Relaxed structures from a DFT study of these cases:
- bis(tert-butylimido)bis(dimethylamido)molybdenum adsorbed on a full inhibitor layer of trimethoxy(propyl)silane (bound by Si(nPr)(OMe)3 + H* → SiC5H13O2* + CH4O; 2.8 per nm²) on amorphous SiO2 with 4.1 OH per nm²
- the reaction O-[C5H13O2Si]* + Mo(NtBu)2(NMe2)2 → O-Mo(NtBu)2(NMe2)* + [C5H13O2Si]NMe2 (Mo(NtBu)2(NMe2)2 = bis(tert-butylimido)bis(dimethylamido)molybdenum) at a full inhibitor layer of trimethoxy(propyl)silane (bound by Si(nPr)(OMe)3 + H* → SiC5H13O2* + CH4O; 2.8 per nm²) on amorphous SiO2 with 4.1 OH per nm²
- the reaction O-H* + Mo(NtBu)2(NMe2)2 → O-Mo(NtBu)2(NMe2)* + HNMe2 (Mo(NtBu)2(NMe2)2 = bis(tert-butylimido)bis(dimethylamido)molybdenum) at a full inhibitor layer of trimethoxy(propyl)silane (bound by Si(nPr)(OMe)3 + H* → SiC5H13O2* + CH4O; 2.8 per nm²) on amorphous SiO2 with 4.1 OH per nm²
- bis(tert-butylimido)bis(dimethylamido)molybdenum adsorbed on a full inhibitor layer of trimethoxy(propyl)silane (bound by Si(nPr)(OMe)3 + H* → SiC5H13O2* + CH4O; 2.8 per nm²), less one molecule per cell, on amorphous SiO2 with 4.1 OH per nm²
- the reaction O-H* + Mo(NtBu)2(NMe2)2 → O-Mo(NtBu)2(NMe2)* + HNMe2 (Mo(NtBu)2(NMe2)2 = bis(tert-butylimido)bis(dimethylamido)molybdenum) at a full inhibitor layer of trimethoxy(propyl)silane (bound by Si(nPr)(OMe)3 + H* → SiC5H13O2* + CH4O; 2.8 per nm²), less one molecule per cell, on amorphous SiO2 with 4.1 OH per nm²
- the reaction O-[C5H13O2Si]* + Mo(NtBu)2(NMe2)2 → O-Mo(NtBu)2(NMe2)* + [C5H13O2Si]NMe2 (Mo(NtBu)2(NMe2)2 = bis(tert-butylimido)bis(dimethylamido)molybdenum) at a full inhibitor layer of trimethoxy(propyl)silane (bound by Si(nPr)(OMe)3 + H* → SiC5H13O2* + CH4O; 2.8 per nm²), less one molecule per cell, on amorphous SiO2 with 4.1 OH per nm²

They can include metastable forms and reference structures, such as a clean host or a free molecule. Learned potentials proposed many of the starting structures, and made any amorphous part.

A slab (C27H78MoN4O66Si32), relaxed in r2SCAN+rVV10 with the first 34 atoms held:
208
Lattice="12.0481 0 0 -0.1842 12.0409 0 0 0 32.5" pbc="T T F"
H 6.495 8.504 6
H 1.397 2.37 6.221
H 5.891 4.253 6.189
H 11.44 11.547 6.236
O 0.269 11.591 6.618
O 0.771 2.226 6.933
O 8.161 3.645 7.092
H 10.633 4.226 7.212
Si 6.606 3.958 7.436
Si 6.571 8.685 7.449
Si 0.771 0.764 7.654
O 7.192 10.182 7.744
H 2.94 4.14 7.884
Si 9.444 3.98 8.027
O 5.941 2.668 8.148
O 7.549 7.546 8.092
O 5.076 8.57 8.086
O 2.237 0.405 8.21
O 6.488 5.182 8.481
O 9.145 0.083 8.704
O 11.695 0.874 8.784
O 9.067 5.368 8.81
O 3.884 10.753 8.875
O 9.703 2.679 8.951
Si 7.654 6.183 8.968
Si 7.948 10.878 9.001
Si 3.326 0.06 9.347
Si 10.2 1.178 9.301
Si 4.285 9.267 9.312
O 8.806 9.659 9.647
O 2.968 8.441 9.835
O 6.863 11.426 10.101
O 5.329 9.28 10.562
O 2.308 11.819 10.685
Si 3.004 4.306 9.328
O 3.027 5.9 9.477
O 4.472 1.159 9.661
Si 5.354 2.516 9.658
O 4.36 3.734 9.99
O 1.771 3.63 10.137
O 7.313 6.457 10.522
Si 2.852 7.029 10.586
O 6.531 2.641 10.771
O 10.348 1.113 10.902
Si 9.188 9.471 11.218
O 1.41 6.799 11.296
O 10.668 10.021 11.471
O 11.724 3.295 11.583
O 4.122 7.052 11.61
Si 1.292 3.34 11.659
O 9.012 7.959 11.744
Si 7.115 11.49 11.718
O 9.034 3.185 11.763
Si 10.444 2.372 11.93
Si 4.987 8.406 11.923
O 7.949 0.878 12.017
Si 7.597 2.45 11.973
Si 7.681 7.056 11.973
Si 1.973 0.322 12.104
O 8.17 10.351 12.103
O 1.973 1.952 12.186
O 0.277 11.882 12.291
O 6.413 7.937 12.529
O 1.724 4.585 12.641
Si 1.186 6.123 12.759
Si 11.423 10.64 12.755
O 5.915 11.317 12.8
O 4.023 9.298 12.871
O 8.002 5.895 13.036
O 0.328 9.415 13.223
O 2.689 11.642 13.24
O 10.72 1.807 13.408
O 11.73 6.115 13.369
O 7.037 2.797 13.452
O 1.939 7.193 13.742
Si 3.331 10.321 13.922
O 10.39 11.244 13.862
Si 1.139 8.522 14.298
Si 5.9 11.362 14.445
Si 10.229 0.691 14.464
O 9.358 4.179 14.547
Si 8.606 5.617 14.513
O 8.669 0.985 14.748
H 0.779 2.791 14.715
H 4.749 7.475 14.738
Si 7.348 1.937 14.817
Si 11.288 6.561 14.89
O 9.692 6.791 14.861
O 2.29 9.497 14.858
O 4.452 10.841 14.937
O 6.165 0.836 14.966
H 2.295 1.896 15.03
O 6.971 10.368 15.136
O 0.017 7.942 15.307
C 1.591 2.633 15.43
H 9.676 3.943 15.437
H 9.533 9.32 15.429
H 2.113 3.58 15.574
O 7.451 5.581 15.651
C 4.928 7.55 15.812
O 10.985 0.882 15.863
H 7.071 6.455 15.91
H 7.259 3.833 16.037
O 11.749 5.432 15.956
O 7.294 2.863 16.124
O 6.29 7.909 16.061
H 4.236 8.276 16.24
H 4.744 6.575 16.266
Si 6.827 9.42 16.476
C 9.519 9.591 16.483
O 0.817 11.54 16.523
H 9.648 10.672 16.573
O 1.074 2.214 16.69
H 4.972 3.803 16.674
Si 0.181 0.866 16.899
H 4.48 1.428 16.903
H 2.845 11.342 16.876
H 10.338 9.082 16.987
O 8.298 9.189 17.106
H 2.477 6.189 17.171
H 4.67 10.196 17.295
C 1.891 11.083 17.335
O 10.104 4.127 17.418
H 1.828 9.996 17.423
Si 11.281 5.273 17.516
H 1.253 7.393 17.56
C 4.781 3.969 17.741
C 5.669 10.129 17.734
H 3.753 4.347 17.841
C 4.157 1.649 17.93
H 3.089 1.899 17.91
O 10.628 6.717 17.905
C 2.06 6.789 17.985
H 5.957 11.163 17.956
H 8.354 3.346 18.139
H 1.169 4.003 18.123
H 5.473 4.727 18.111
H 7.578 1.318 18.332
H 2.842 7.469 18.335
H 1.86 11.517 18.341
C 9.112 4.057 18.448
H 4.295 0.741 18.523
N 4.951 2.736 18.476
H 8.637 5.031 18.596
C 11.721 0.857 18.68
C 0.61 4.783 18.653
H 10.072 11.31 18.7
H 10.973 1.644 18.837
H 5.392 8.265 18.795
H 11.708 10.751 18.904
C 5.604 9.314 19.03
H 7.922 11.803 18.996
C 1.553 5.904 19.119
C 10.379 7.29 19.174
H 9.348 7.651 19.201
C 11.017 11.55 19.194
C 7.88 0.808 19.251
H 0.546 1.166 19.271
H 11.05 8.141 19.33
H 9.553 3.724 19.394
H 0.172 4.274 19.521
H 6.586 9.317 19.514
H 3.55 9.774 19.543
H 8.813 1.267 19.61
H 2.407 5.452 19.637
H 7.015 6.377 19.799
H 1.048 6.529 19.861
H 10.53 6.575 19.99
C 4.547 9.846 19.99
N 6.818 0.85 20.237
H 4.733 10.897 20.221
Mo 5.641 2.451 20.272
H 5.344 6.347 20.381
H 1.986 2.661 20.504
N 6.482 3.95 20.685
C 6.391 6.349 20.694
C 10.828 11.523 20.705
H 2.493 0.211 20.927
H 4.532 9.285 20.928
H 10.333 0.273 21.03
H 10.414 10.569 21.041
H 8.824 5.16 21.133
H 7.201 11.068 21.109
H 11.781 11.676 21.215
H 6.578 7.256 21.275
C 7.129 0.054 21.406
N 4.376 2.036 21.412
C 6.694 5.099 21.529
C 2.105 2.837 21.575
H 2.42 3.873 21.715
C 2.683 0.428 21.981
H 7.99 0.453 21.966
C 8.155 5.121 21.994
H 6.272 0.021 22.079
H 1.139 2.695 22.066
C 3.154 1.878 22.151
H 3.263 11.777 22.338
H 4.723 5.029 22.417
H 1.765 0.257 22.548
H 8.381 4.218 22.564
H 8.348 5.991 22.625
C 5.764 5.054 22.743
H 5.956 4.156 23.333
H 5.914 5.931 23.377
C 3.387 2.176 23.635
H 3.724 3.203 23.769
H 4.148 1.507 24.04
H 2.464 2.036 24.203

A slab (C27H78MoN4O66Si32), relaxed in r2SCAN+rVV10 with the first 34 atoms held:
208
Lattice="12.0481 0 0 -0.1842 12.0409 0 0 0 32.5" pbc="T T F"
H 6.495 8.504 6
H 1.397 2.37 6.221
H 5.891 4.253 6.189
H 11.44 11.547 6.236
O 0.269 11.591 6.618
O 0.771 2.226 6.933
O 8.161 3.645 7.092
H 10.633 4.226 7.212
Si 6.606 3.958 7.436
Si 6.571 8.685 7.449
Si 0.771 0.764 7.654
O 7.192 10.182 7.744
H 2.94 4.14 7.884
Si 9.444 3.98 8.027
O 5.941 2.668 8.148
O 7.549 7.546 8.092
O 5.076 8.57 8.086
O 2.237 0.405 8.21
O 6.488 5.182 8.481
O 9.145 0.083 8.704
O 11.695 0.874 8.784
O 9.067 5.368 8.81
O 3.884 10.753 8.875
O 9.703 2.679 8.951
Si 7.654 6.183 8.968
Si 7.948 10.878 9.001
Si 3.326 0.06 9.347
Si 10.2 1.178 9.301
Si 4.285 9.267 9.312
O 8.806 9.659 9.647
O 2.968 8.441 9.835
O 6.863 11.426 10.101
O 5.329 9.28 10.562
O 2.308 11.819 10.685
Si 3.008 4.303 9.328
O 3.025 5.898 9.473
O 4.47 1.16 9.659
Si 5.356 2.514 9.659
O 4.367 3.737 9.989
O 1.781 3.618 10.138
O 7.305 6.462 10.519
Si 2.852 7.027 10.583
O 6.531 2.625 10.773
O 10.356 1.109 10.903
Si 9.195 9.471 11.216
O 1.41 6.787 11.293
O 10.673 10.019 11.492
O 11.724 3.302 11.57
O 4.125 7.049 11.603
O 9.03 3.176 11.746
Si 1.292 3.332 11.657
O 9.014 7.957 11.733
Si 7.115 11.483 11.721
Si 10.445 2.377 11.922
Si 4.981 8.408 11.919
O 7.951 0.868 12.034
Si 7.597 2.44 11.976
Si 7.673 7.072 11.963
Si 1.98 0.308 12.113
O 8.174 10.346 12.1
O 1.956 1.938 12.191
O 0.298 11.839 12.33
O 6.411 7.954 12.525
O 1.734 4.573 12.641
Si 1.2 6.113 12.76
Si 11.406 10.626 12.796
O 5.92 11.296 12.807
O 4.011 9.296 12.861
O 7.985 5.922 13.036
O 2.716 11.64 13.242
O 0.246 9.373 13.316
O 10.73 1.831 13.406
O 11.752 6.089 13.393
O 7.042 2.794 13.454
O 1.958 7.194 13.727
Si 3.344 10.316 13.931
O 10.369 11.271 13.875
Si 1.146 8.494 14.331
O 9.341 4.185 14.446
Si 10.252 0.724 14.482
Si 8.615 5.639 14.495
Si 5.922 11.338 14.455
H 4.884 7.879 14.695
O 8.705 1.047 14.803
Si 7.345 1.951 14.833
H 1.132 2.294 14.774
Si 11.311 6.508 14.922
O 9.722 6.782 14.869
O 2.289 9.497 14.856
O 4.473 10.815 14.949
O 6.199 0.812 14.969
H 10.061 4.037 15.069
O 7.001 10.339 15.129
H 2.587 1.352 15.201
O 0.1 7.835 15.383
H 9.609 9.296 15.417
C 1.902 2.136 15.535
H 2.467 3.063 15.649
O 7.472 5.598 15.643
O 11.065 0.933 15.848
C 4.988 7.67 15.758
O 11.652 5.286 15.937
H 7.11 6.465 15.95
H 4.784 6.614 15.928
H 7.217 3.865 16.013
O 7.226 2.897 16.119
O 6.327 7.936 16.188
H 4.266 8.269 16.317
Si 6.912 9.452 16.519
C 9.629 9.52 16.482
H 9.843 10.581 16.614
O 0.504 11.193 16.649
O 1.32 1.805 16.79
H 2.377 6.633 16.94
Si 0.163 0.671 16.977
H 10.413 8.931 16.954
H 9.665 2.825 17.105
O 8.391 9.188 17.107
H 9.14 4.517 17.302
H 2.384 10.64 17.335
H 1.121 9.389 17.394
H 4.367 2.96 17.538
H 4.812 10.302 17.456
C 1.326 10.451 17.541
H 1.941 4.224 17.627
Si 11.8 5.261 17.586
H 9.085 0.309 17.654
C 9.641 3.676 17.788
C 5.857 10.3 17.785
H 6.153 11.358 17.8
H 5.357 1.542 17.888
H 4.294 5.352 17.917
C 2.357 6.328 17.994
O 11.127 6.696 17.996
O 10.964 4.01 18.197
C 1.493 5.074 18.154
C 5.067 2.531 18.271
H 5.959 3.151 18.308
C 3.774 6.115 18.501
H 4.362 7.035 18.452
H 1.896 7.164 18.534
H 1.119 10.703 18.587
C 9.151 0.193 18.739
C 11.635 0.805 18.732
H 9.056 3.396 18.666
H 10.608 10.843 18.834
H 11.321 1.835 18.92
H 6.457 6.254 18.897
H 2.459 2.18 18.954
H 8.028 5.461 19.021
H 8.243 11.474 19.038
H 3.384 0.682 19.115
H 8.843 1.141 19.185
H 1.472 4.77 19.209
H 5.653 8.666 19.187
C 5.957 9.717 19.199
C 10.372 11.852 19.191
H 0.493 0.677 19.337
C 10.951 7.137 19.333
H 10.269 7.989 19.319
H 3.772 5.769 19.537
C 7.36 6.172 19.504
H 7.85 7.148 19.524
H 7.003 9.713 19.522
C 3.222 1.675 19.56
N 4.459 2.43 19.579
H 11.905 7.453 19.769
H 4.051 10.452 19.922
H 10.517 6.351 19.958
C 5.107 10.481 20.206
H 5.402 11.535 20.258
H 10.381 11.792 20.284
H 2.835 1.535 20.571
N 6.339 4.432 20.837
C 7.014 5.703 20.922
H 5.211 6.897 21.047
Mo 5.107 3.238 21.242
H 8.943 4.76 21.243
H 2.178 5.857 21.228
H 5.194 10.054 21.208
H 7.885 2.186 21.54
H 1.141 3.558 21.469
C 6.128 6.74 21.617
C 8.301 5.496 21.732
H 6.651 7.696 21.703
H 8.852 6.436 21.822
H 7.502 0.486 21.873
N 3.711 3.821 22.134
C 7.382 1.518 22.237
C 2.391 5.865 22.299
N 5.983 1.872 22.362
C 1.345 3.6 22.542
H 3.283 6.468 22.47
H 5.856 6.393 22.616
H 8.062 5.133 22.733
C 2.603 4.436 22.811
H 1.548 6.331 22.816
H 1.483 2.58 22.904
H 0.476 4.033 23.045
H 5.146 12.035 23.073
H 7.891 1.582 23.211
C 5.304 1.059 23.347
H 4.262 1.362 23.44
H 5.782 1.155 24.333
C 2.904 4.464 24.315
H 3.801 5.055 24.508
H 3.072 3.453 24.687
H 2.068 4.904 24.865

A slab (C27H78MoN4O66Si32), relaxed in r2SCAN+rVV10 with the first 34 atoms held:
208
Lattice="12.0481 0 0 -0.1842 12.0409 0 0 0 32.5" pbc="T T F"
H 6.495 8.504 6
H 1.397 2.37 6.221
H 5.891 4.253 6.189
H 11.44 11.547 6.236
O 0.269 11.591 6.618
O 0.771 2.226 6.933
O 8.161 3.645 7.092
H 10.633 4.226 7.212
Si 6.606 3.958 7.436
Si 6.571 8.685 7.449
Si 0.771 0.764 7.654
O 7.192 10.182 7.744
H 2.94 4.14 7.884
Si 9.444 3.98 8.027
O 5.941 2.668 8.148
O 7.549 7.546 8.092
O 5.076 8.57 8.086
O 2.237 0.405 8.21
O 6.488 5.182 8.481
O 9.145 0.083 8.704
O 11.695 0.874 8.784
O 9.067 5.368 8.81
O 3.884 10.753 8.875
O 9.703 2.679 8.951
Si 7.654 6.183 8.968
Si 7.948 10.878 9.001
Si 3.326 0.06 9.347
Si 10.2 1.178 9.301
Si 4.285 9.267 9.312
O 8.806 9.659 9.647
O 2.968 8.441 9.835
O 6.863 11.426 10.101
O 5.329 9.28 10.562
O 2.308 11.819 10.685
Si 3.01 4.302 9.327
O 3.026 5.897 9.472
O 4.471 1.16 9.66
Si 5.357 2.513 9.658
O 4.37 3.737 9.991
O 1.782 3.614 10.133
O 7.308 6.458 10.52
Si 2.852 7.027 10.58
O 6.541 2.625 10.762
O 10.353 1.113 10.903
Si 9.185 9.469 11.22
O 1.407 6.793 11.285
O 10.663 10.022 11.486
O 11.734 3.295 11.577
O 4.123 7.049 11.602
Si 1.302 3.331 11.656
O 9.011 7.954 11.741
Si 7.114 11.491 11.717
O 9.038 3.185 11.755
Si 10.45 2.378 11.925
Si 4.984 8.404 11.922
O 7.957 0.873 12.036
Si 7.603 2.447 11.97
Si 7.674 7.058 11.969
Si 1.978 0.311 12.112
O 8.158 10.343 12.1
O 1.975 1.942 12.19
O 0.282 11.873 12.312
O 6.411 7.94 12.529
O 1.745 4.58 12.628
Si 1.198 6.115 12.75
Si 11.403 10.649 12.777
O 5.901 11.324 12.785
O 4.024 9.286 12.879
O 7.982 5.893 13.032
O 2.698 11.626 13.245
O 0.289 9.422 13.279
O 10.719 1.83 13.409
O 7.031 2.811 13.438
O 11.747 6.078 13.372
O 1.938 7.199 13.726
Si 3.344 10.31 13.937
O 10.347 11.274 13.852
Si 1.14 8.515 14.311
Si 5.909 11.377 14.43
Si 10.231 0.724 14.477
Si 8.582 5.647 14.514
O 9.274 4.183 14.569
H 0.901 2.73 14.677
O 8.689 1.075 14.815
Si 7.327 1.978 14.82
O 9.703 6.795 14.821
O 6.167 0.851 14.948
Si 11.291 6.528 14.882
O 2.297 9.486 14.869
O 4.478 10.827 14.943
H 2.411 1.846 15.048
H 5.042 7.844 15.04
O 7.03 10.419 15.092
O 0.039 7.89 15.321
C 1.701 2.596 15.412
H 9.606 9.292 15.423
H 2.224 3.547 15.534
H 9.603 3.925 15.452
O 7.438 5.703 15.667
O 11.056 0.869 15.84
H 7.183 3.887 16.012
O 11.688 5.392 15.962
H 7.221 6.588 16.036
O 7.178 2.921 16.114
C 5.185 7.846 16.123
O 6.551 8.154 16.445
H 4.964 6.851 16.511
C 9.777 9.439 16.49
H 4.498 8.566 16.575
Si 7.062 9.729 16.588
H 10.466 10.275 16.622
O 0.888 11.562 16.609
O 1.159 2.221 16.675
Si 0.231 0.899 16.901
H 10.214 8.538 16.912
H 2.924 11.805 16.958
H 2.297 6.305 17.214
O 8.559 9.726 17.179
O 10.145 3.837 17.289
H 2.247 10.202 17.313
C 2.059 11.275 17.367
H 5.559 4.486 17.518
Si 11.181 5.108 17.487
H 4.979 10.701 17.471
H 5.173 2.009 17.561
H 0.995 7.422 17.616
H 3.803 4.653 17.651
H 3.427 2.256 17.814
C 6.019 10.649 17.81
H 6.373 11.689 17.828
O 10.344 6.442 17.92
C 1.83 6.857 18.036
H 1.151 3.999 18.133
H 8.868 2.496 18.177
C 4.731 4.557 18.236
C 4.4 2.178 18.322
C 9.203 3.523 18.318
H 8.334 4.183 18.256
H 9.658 11.887 18.287
H 2.562 7.576 18.412
H 1.94 11.56 18.42
C 11.662 0.969 18.64
C 0.519 4.73 18.652
H 11.207 1.952 18.788
H 4.859 5.46 18.834
H 10.969 10.927 18.922
H 4.368 1.309 18.982
C 10.482 11.906 19.008
N 4.68 3.385 19.083
C 1.366 5.916 19.145
C 9.817 6.805 19.184
H 9.78 7.895 19.238
H 5.723 9.018 19.197
C 6.084 10.053 19.222
H 0.473 0.941 19.322
H 9.658 3.621 19.31
H 8.799 6.42 19.297
H 0.114 4.186 19.515
H 7.129 10.002 19.545
H 2.236 5.515 19.677
H 0.801 6.497 19.882
H 10.434 6.427 20.007
H 4.213 10.875 19.951
C 5.271 10.856 20.228
H 5.618 11.892 20.271
C 10.104 0.033 20.414
H 9.572 0.984 20.505
H 3.604 7.31 20.615
H 9.218 11.274 20.665
H 2.025 0.166 20.859
H 0.986 2.491 20.913
Mo 4.718 3.35 21.045
H 7.431 4.382 20.982
H 5.315 7.492 21.041
H 10.903 0.031 21.16
H 5.346 10.437 21.235
H 8.484 2.989 21.29
C 4.305 7.402 21.447
N 4.526 5.007 21.594
N 3.523 2.214 21.652
N 6.447 2.681 21.729
C 7.608 3.542 21.659
C 2.186 0.229 21.937
C 1.146 2.518 21.991
H 4.068 8.314 22
H 2.066 5.964 22.137
H 7.521 0.93 22.193
H 2.889 11.683 22.182
H 1.286 3.558 22.292
C 2.385 1.692 22.357
C 4.209 6.177 22.365
H 1.139 11.833 22.447
H 0.258 2.12 22.488
H 5.794 0.895 22.596
C 6.679 1.528 22.571
H 7.869 3.953 22.647
C 2.795 6.068 22.943
H 6.241 6.379 23.094
C 5.232 6.3 23.503
H 2.547 6.959 23.526
H 6.927 1.827 23.602
H 2.72 5.194 23.592
C 2.644 1.769 23.867
H 3.538 1.199 24.127
H 5.189 5.417 24.144
H 5.028 7.186 24.109
H 2.8 2.806 24.169
H 1.797 1.362 24.425

A slab (C15H48O66Si32), relaxed in r2SCAN+rVV10 with the first 34 atoms held:
161
Lattice="12.0481 0 0 -0.1842 12.0409 0 0 0 30" pbc="T T F"
H 6.495 8.504 6
H 1.397 2.37 6.221
H 5.891 4.253 6.189
H 11.44 11.547 6.235
O 0.269 11.591 6.618
O 0.771 2.226 6.933
O 8.161 3.645 7.092
H 10.633 4.226 7.212
Si 6.606 3.958 7.436
Si 6.571 8.685 7.449
Si 0.771 0.764 7.654
O 7.192 10.182 7.744
H 2.94 4.14 7.884
Si 9.444 3.98 8.027
O 5.941 2.668 8.148
O 7.549 7.546 8.092
O 5.076 8.57 8.086
O 2.237 0.405 8.21
O 6.488 5.182 8.481
O 9.145 0.083 8.704
O 11.695 0.874 8.784
O 9.067 5.368 8.81
O 3.884 10.753 8.875
O 9.703 2.679 8.951
Si 7.654 6.183 8.968
Si 7.948 10.878 9.001
Si 3.326 0.06 9.346
Si 10.2 1.178 9.301
Si 4.285 9.267 9.312
O 8.806 9.659 9.647
O 2.968 8.441 9.835
O 6.863 11.426 10.101
O 5.329 9.28 10.562
O 2.308 11.819 10.685
Si 3.012 4.303 9.327
O 3.031 5.898 9.469
O 4.47 1.16 9.659
Si 5.357 2.513 9.658
O 4.371 3.738 9.99
O 1.786 3.619 10.139
O 7.31 6.459 10.52
Si 2.854 7.026 10.58
O 6.537 2.622 10.766
O 10.352 1.117 10.902
Si 9.187 9.47 11.218
O 1.41 6.785 11.285
O 10.663 10.028 11.483
O 11.729 3.306 11.563
O 4.125 7.048 11.602
Si 1.297 3.336 11.659
O 9.013 7.956 11.739
Si 7.114 11.488 11.718
O 9.03 3.186 11.755
Si 10.447 2.387 11.919
Si 4.986 8.403 11.921
O 7.955 0.87 12.037
Si 7.598 2.443 11.974
Si 7.679 7.059 11.969
Si 1.98 0.313 12.112
O 8.161 10.342 12.101
O 1.963 1.943 12.194
O 0.291 11.858 12.317
O 6.412 7.939 12.529
O 1.738 4.579 12.64
Si 1.198 6.117 12.755
Si 11.398 10.646 12.779
O 5.904 11.312 12.79
O 4.019 9.286 12.875
O 7.997 5.9 13.033
O 2.71 11.636 13.242
O 0.252 9.402 13.296
O 10.729 1.841 13.401
O 7.024 2.798 13.444
O 11.749 6.087 13.38
O 1.945 7.208 13.719
Si 3.341 10.312 13.931
O 10.353 11.288 13.853
Si 1.132 8.51 14.317
Si 5.912 11.354 14.435
Si 10.24 0.74 14.469
Si 8.59 5.63 14.514
O 9.297 4.172 14.553
O 8.697 1.073 14.81
Si 7.328 1.965 14.826
O 9.709 6.777 14.849
H 1.058 2.513 14.877
Si 11.299 6.515 14.9
H 4.621 7.69 14.894
O 2.279 9.504 14.858
O 4.476 10.811 14.946
O 6.184 0.823 14.957
O 7.016 10.371 15.094
H 2.508 1.532 15.233
H 9.696 9.272 15.335
H 9.605 3.916 15.443
O 0.066 7.864 15.353
C 1.836 2.305 15.617
O 7.434 5.639 15.652
O 11.068 0.915 15.828
H 2.409 3.218 15.783
H 7.045 6.513 15.894
H 7.161 3.872 16.008
O 11.711 5.357 15.959
C 4.874 7.696 15.955
O 7.185 2.906 16.118
O 6.266 7.968 16.13
H 4.668 6.709 16.369
C 9.638 9.547 16.386
H 4.255 8.436 16.466
Si 6.933 9.446 16.452
H 9.72 10.631 16.473
O 0.575 11.285 16.733
O 1.259 1.91 16.861
H 10.463 9.079 16.92
Si 0.134 0.738 16.988
O 8.421 9.087 16.966
H 2.583 11.136 17.244
O 10.045 3.957 17.313
H 1.601 6.835 17.279
H 4.954 10.5 17.45
Si 11.172 5.146 17.485
H 1.598 9.675 17.471
H 2.804 5.585 17.598
C 1.605 10.762 17.561
C 5.973 10.29 17.793
O 10.5 6.581 17.871
H 6.43 11.273 17.965
H 9.453 0.198 18.131
C 2.207 6.374 18.063
H 8.757 2.638 18.208
C 9.099 3.662 18.342
H 1.013 3.846 18.273
H 8.238 4.328 18.264
H 2.893 7.133 18.446
H 1.451 11.024 18.614
C 11.424 0.898 18.67
C 0.426 4.663 18.707
H 11.144 1.948 18.801
H 10.306 10.99 18.775
H 8.738 6.752 18.936
H 5.517 8.498 18.916
C 10.021 12.039 18.904
C 9.805 6.958 19.044
C 5.932 9.495 19.103
C 1.34 5.804 19.179
H 9.929 8.032 19.186
H 9.55 3.766 19.335
H 0.138 0.702 19.434
H 6.954 9.332 19.461
H 11.961 4.222 19.571
H 0.737 6.608 19.613
H 4.078 10.331 19.849
H 10.188 6.438 19.93
H 1.985 5.435 19.983
C 5.11 10.191 20.181
C 9.579 0.187 20.279
H 9.251 1.22 20.422
H 5.518 11.181 20.403
H 8.525 11.58 20.415
H 5.09 9.618 21.11
H 10.112 11.999 21.071
